Relaxed structures from a DFT study of Y in place of Hf paired with a vacancy of O at the 180° domain wall on (100) in polar orthorhombic (Pca21) HfO2

They can include metastable forms and reference structures, such as a clean host or a free molecule. Learned potentials proposed many of the starting structures, and made any amorphous part.

The defect with the wall at one place (Hf63O127Y, charge +1), relaxed in r2SCAN+rVV10:
191
Lattice="5.0433 5.0175 0 -5.0433 5.0175 0 0.0001 -0.3324 41.897" pbc="T T T"
O -1.288 3.833 0.115
O 3.755 3.833 0.116
O -3.846 6.026 0.485
O 1.197 6.026 0.485
Hf -0.204 2.372 1.145
Hf -0.204 7.389 1.145
Hf -2.685 4.696 1.475
Hf 2.358 4.696 1.475
O -1.023 5.783 2.095
O 4.02 5.783 2.095
O 1.083 3.338 2.492
O 1.083 8.356 2.491
O -1.443 3.362 2.726
O -1.443 8.379 2.726
O -3.467 5.724 3.195
O 1.577 5.724 3.195
Hf -0.191 4.724 3.76
Hf -0.191 9.742 3.76
Hf 2.346 2.36 4.091
Hf 2.346 7.377 4.091
O -0.898 1.381 4.657
O -0.898 6.398 4.657
O 1.092 3.738 5.129
O 1.092 8.755 5.129
O -1.431 3.743 5.333
O 3.612 3.743 5.333
O -3.402 6.401 5.846
O 1.641 6.401 5.846
Hf -0.168 2.384 6.376
Hf -0.168 7.402 6.376
Hf -2.682 4.717 6.709
Hf 2.361 4.717 6.709
O -0.863 5.705 7.252
O 4.18 5.705 7.252
O 1.107 3.354 7.764
O 1.107 8.372 7.765
O -1.414 3.35 7.947
O -1.414 8.368 7.947
O -3.373 5.706 8.477
O 1.671 5.706 8.477
Hf -0.152 4.723 8.987
Hf -0.153 9.741 8.987
Hf 2.372 2.386 9.326
Hf 2.372 7.403 9.326
O -0.842 1.405 9.866
O -0.842 6.423 9.866
O 1.118 3.756 10.389
O 1.118 8.774 10.388
O -1.403 3.76 10.562
O 3.64 3.76 10.563
O -3.357 6.426 11.101
O 1.686 6.426 11.101
Hf -0.139 2.392 11.601
Hf -0.14 7.41 11.6
Hf -2.66 4.724 11.939
Hf 2.384 4.725 11.94
O -0.831 5.711 12.483
O 4.214 5.711 12.484
O 1.128 3.361 13.01
O 1.127 8.378 13.01
O -1.392 3.357 13.181
O -1.392 8.375 13.181
O -3.344 5.71 13.72
O 1.699 5.71 13.72
Hf -0.13 4.734 14.213
Hf -0.128 9.748 14.214
Hf 2.394 2.395 14.552
Hf 2.393 7.415 14.554
O -0.82 1.411 15.107
O -0.82 6.432 15.103
O -3.903 3.766 15.629
O 1.137 3.763 15.627
O -1.383 3.771 15.8
O 3.663 3.771 15.801
O -3.342 6.434 16.336
O 1.705 6.432 16.333
Hf -0.118 2.401 16.824
Hf -0.114 7.418 16.829
Hf -2.641 4.74 17.174
Hf 2.394 4.726 17.161
O -0.843 0.721 17.744
O -0.813 5.727 17.725
O 1.152 3.366 18.247
O 1.152 8.393 18.25
O -1.357 3.369 18.412
O -1.367 8.366 18.422
O 1.699 5.719 18.932
O -3.339 5.733 18.957
Hf -0.117 4.739 19.437
Hf 4.919 4.749 19.434
Hf 2.399 2.423 19.794
Hf 2.452 7.392 19.763
O -0.702 1.45 20.388
O -0.926 6.316 20.41
O -3.884 3.771 20.838
O 1.126 3.798 20.898
O 3.651 3.869 21.022
O -1.375 3.768 21.063
O 1.848 6.394 21.468
O -3.291 6.505 21.609
Hf -0.087 2.46 22.118
Y -0.038 7.348 22.124
Hf -2.769 4.694 22.297
Hf 2.433 4.737 22.41
O -1.148 1.041 23.222
O 1.21 8.517 23.488
O 1.192 3.448 23.561
O -1.304 3.745 23.605
O -1.332 8.371 23.729
O 1.073 5.991 23.904
O -3.6 5.856 23.997
Hf -2.465 2.304 24.702
Hf 2.484 2.29 24.935
Hf 0.009 9.683 24.941
Hf 0.112 4.621 25.07
O -1.51 5.725 25.569
O 3.321 5.655 25.611
O 1.333 8.319 26.021
O -1.184 3.269 26.236
O 1.329 3.325 26.188
O -1.162 8.382 26.339
O 0.877 0.733 26.612
O 0.869 5.698 26.732
Hf -2.428 4.657 27.296
Hf 2.64 4.695 27.394
Hf 0.1 2.328 27.714
Hf 0.093 7.34 27.656
O -1.735 6.358 28.151
O 3.365 6.368 28.207
O -3.683 3.713 28.655
O 1.357 3.71 28.735
O -1.16 3.713 28.864
O 3.888 3.682 28.919
O 0.824 1.322 29.371
O 0.817 6.365 29.384
Hf -2.415 2.352 29.961
Hf -2.409 7.353 29.967
Hf 0.114 4.678 30.301
Hf 0.102 9.688 30.305
O -1.706 5.658 30.789
O 3.332 5.669 30.793
O 1.372 3.299 31.33
O 1.368 8.328 31.314
O -1.15 3.313 31.497
O -1.15 8.333 31.516
O 0.817 0.651 32.013
O 0.817 5.667 32.015
Hf -2.402 4.681 32.577
Hf 2.64 4.681 32.582
Hf 0.12 2.343 32.917
Hf 0.118 7.358 32.919
O -1.701 6.377 33.412
O 3.343 6.378 33.413
O -3.663 3.717 33.937
O 1.38 3.719 33.944
O -1.14 3.712 34.124
O 3.903 3.709 34.131
O 0.833 1.359 34.632
O 0.832 6.377 34.634
Hf -2.393 2.352 35.196
Hf -2.394 7.369 35.199
Hf -4.91 4.685 35.529
Hf 0.133 4.684 35.53
O -1.676 5.682 36.041
O 3.367 5.683 36.042
O 1.395 3.322 36.559
O 1.395 8.34 36.556
O -1.127 3.331 36.761
O -1.127 8.349 36.764
O 0.864 0.672 37.229
O 0.864 5.689 37.229
Hf -2.381 4.707 37.815
Hf 2.662 4.707 37.816
Hf 0.154 2.342 38.147
Hf 0.154 7.359 38.146
O -1.613 1.345 38.691
O -1.613 6.362 38.691
O -3.637 3.707 39.165
O 1.407 3.707 39.166
O -1.119 3.729 39.399
O 3.924 3.728 39.4
O 0.989 1.282 39.79
O 0.989 6.3 39.79
Hf -2.396 2.374 40.431
Hf 2.648 2.374 40.431
Hf -4.876 4.698 40.762
Hf 0.168 4.698 40.762
O -1.231 1.044 41.401
O -1.231 6.062 41.401
O 1.252 3.234 41.776
O 1.252 8.252 41.776

The defect with the wall at one place (Hf63O127Y, charge +1), relaxed in r2SCAN+rVV10:
191
Lattice="5.0433 5.0175 0 -5.0433 5.0175 0 0.0001 -0.3324 41.897" pbc="T T T"
O -1.278 3.877 0.121
O 3.765 3.877 0.121
O -3.837 6.073 0.487
O 1.207 6.073 0.486
Hf -0.192 2.421 1.151
Hf -0.192 7.439 1.151
Hf -2.677 4.748 1.479
Hf 2.366 4.748 1.479
O -1.02 5.839 2.095
O 4.024 5.839 2.095
O 1.085 3.401 2.496
O 1.085 8.418 2.496
O -1.44 3.42 2.73
O -1.44 8.438 2.73
O -3.465 5.789 3.195
O 1.578 5.789 3.195
Hf -0.195 4.795 3.763
Hf 4.849 4.795 3.763
Hf 2.338 2.429 4.094
Hf 2.338 7.447 4.094
O -0.904 1.454 4.655
O -0.904 6.471 4.655
O 1.082 3.814 5.131
O 1.082 8.831 5.131
O -1.444 3.82 5.332
O 3.599 3.82 5.332
O -3.417 6.481 5.846
O 1.627 6.481 5.846
Hf -0.183 2.467 6.377
Hf -0.183 7.484 6.377
Hf -2.7 4.797 6.709
Hf 2.343 4.797 6.709
O -0.885 5.791 7.248
O 4.158 5.791 7.247
O 1.083 3.444 7.765
O 1.083 8.461 7.765
O -1.437 3.439 7.945
O -1.437 8.456 7.945
O -3.396 5.798 8.473
O 1.647 5.798 8.473
Hf -0.181 4.822 8.985
Hf 4.862 4.822 8.985
Hf 2.341 2.482 9.323
Hf 2.341 7.5 9.323
O -0.871 1.506 9.859
O -0.871 6.524 9.859
O -3.958 3.86 10.385
O 1.085 3.86 10.385
O -1.439 3.865 10.556
O 3.604 3.865 10.556
O -3.395 6.534 11.095
O 1.649 6.534 11.095
Hf -0.178 2.503 11.596
Hf -0.178 7.521 11.595
Hf -2.7 4.832 11.933
Hf 2.343 4.833 11.934
O -0.874 0.807 12.473
O -0.875 5.825 12.473
O 1.081 3.478 13.004
O 1.081 8.495 13.005
O -1.437 3.474 13.173
O -1.437 8.49 13.172
O -3.389 5.828 13.71
O 1.653 5.829 13.711
Hf -0.182 4.859 14.205
Hf 4.863 4.857 14.206
Hf 2.34 2.518 14.543
Hf 2.339 7.539 14.547
O -0.869 1.543 15.091
O -0.873 6.559 15.093
O -3.959 3.899 15.621
O 1.081 3.895 15.618
O -1.44 3.904 15.79
O 3.603 3.904 15.784
O 1.644 1.554 16.327
O 1.646 6.568 16.324
Hf -0.179 2.539 16.815
Hf -0.176 7.559 16.817
Hf 2.331 4.86 17.148
Hf -2.703 4.875 17.164
O -0.905 0.852 17.71
O -0.878 5.873 17.718
O 1.081 3.51 18.238
O 1.08 8.537 18.241
O -1.429 3.519 18.4
O 3.608 3.486 18.4
O -3.4 5.872 18.944
O 1.635 5.866 18.926
Hf -0.189 4.892 19.425
Hf 4.844 4.905 19.415
Hf -2.676 2.532 19.753
Hf 2.328 2.57 19.779
O -0.784 1.629 20.317
O -0.99 6.464 20.424
O -3.971 3.94 20.838
O 1.06 3.958 20.876
O 3.574 4.007 20.971
O -1.46 3.936 21.058
O 1.774 6.588 21.485
O 1.661 1.641 21.596
Hf -0.168 2.625 22.072
Y -0.141 7.569 22.111
Hf -2.842 4.861 22.299
Hf 2.369 4.906 22.385
O -0.957 1.009 23.025
O 1.078 3.594 23.528
O 1.122 8.673 23.517
O -1.398 3.963 23.632
O 3.592 3.653 23.73
O 1.339 6.091 23.966
O -3.388 5.988 24.073
Hf -0.142 -0.013 24.74
Hf -0.069 4.913 24.9
Hf -2.72 2.625 25.003
Hf 2.33 2.584 25.038
O -0.964 6.615 25.484
O -0.975 1.655 25.561
O -3.923 3.936 26.064
O 1.133 3.923 26.147
O 3.655 4.005 26.334
O -1.411 3.973 26.352
O 1.465 6.489 26.583
O 1.434 1.476 26.656
Hf -0.138 7.653 27.334
Hf -0.158 2.605 27.388
Hf 2.338 4.944 27.706
Hf -2.726 4.953 27.678
O -1.347 6.346 28.247
O -1.35 1.312 28.302
O 1.244 3.486 28.701
O 1.236 8.502 28.667
O -1.262 3.762 28.944
O 3.785 3.763 28.928
O 1.275 5.97 29.25
O -3.756 5.963 29.268
Hf -2.356 2.312 29.982
Hf -2.343 7.326 29.971
Hf -4.903 4.638 30.302
Hf 0.149 4.63 30.306
O -1.515 5.725 30.876
O 3.519 5.723 30.882
O 1.427 3.281 31.302
O 1.42 8.308 31.293
O -1.097 3.312 31.541
O -1.095 8.33 31.535
O -4.109 5.682 31.98
O 0.942 5.686 31.974
Hf -2.339 4.684 32.59
Hf 2.707 4.679 32.592
Hf 0.174 2.315 32.921
Hf 0.173 7.332 32.919
O -1.621 6.355 33.452
O 3.423 6.353 33.455
O -3.615 3.703 33.924
O 1.428 3.705 33.929
O -1.09 3.7 34.145
O 3.955 3.698 34.144
O 0.904 1.34 34.627
O 0.901 6.358 34.625
Hf -2.348 2.357 35.208
Hf -2.347 7.375 35.21
Hf -4.871 4.688 35.534
Hf 0.172 4.688 35.535
O -1.624 5.695 36.06
O 3.419 5.694 36.06
O -3.613 3.335 36.555
O 1.43 3.334 36.557
O -1.095 3.343 36.774
O -1.094 8.361 36.774
O 0.903 0.691 37.232
O 0.903 5.709 37.231
Hf -2.348 4.725 37.824
Hf 2.695 4.725 37.824
Hf 0.182 2.356 38.153
Hf 0.182 7.373 38.152
O -1.585 1.364 38.703
O -1.585 6.382 38.703
O -3.617 3.731 39.165
O 1.427 3.731 39.166
O -1.097 3.751 39.406
O 3.946 3.751 39.406
O 1.014 1.308 39.795
O 1.014 6.325 39.795
Hf -2.38 2.408 40.438
Hf 2.663 2.409 40.438
Hf -4.864 4.735 40.766
Hf 0.18 4.734 40.766
O -1.213 1.085 41.407
O -1.213 6.102 41.407
O 1.265 3.277 41.779
O 1.265 8.295 41.779
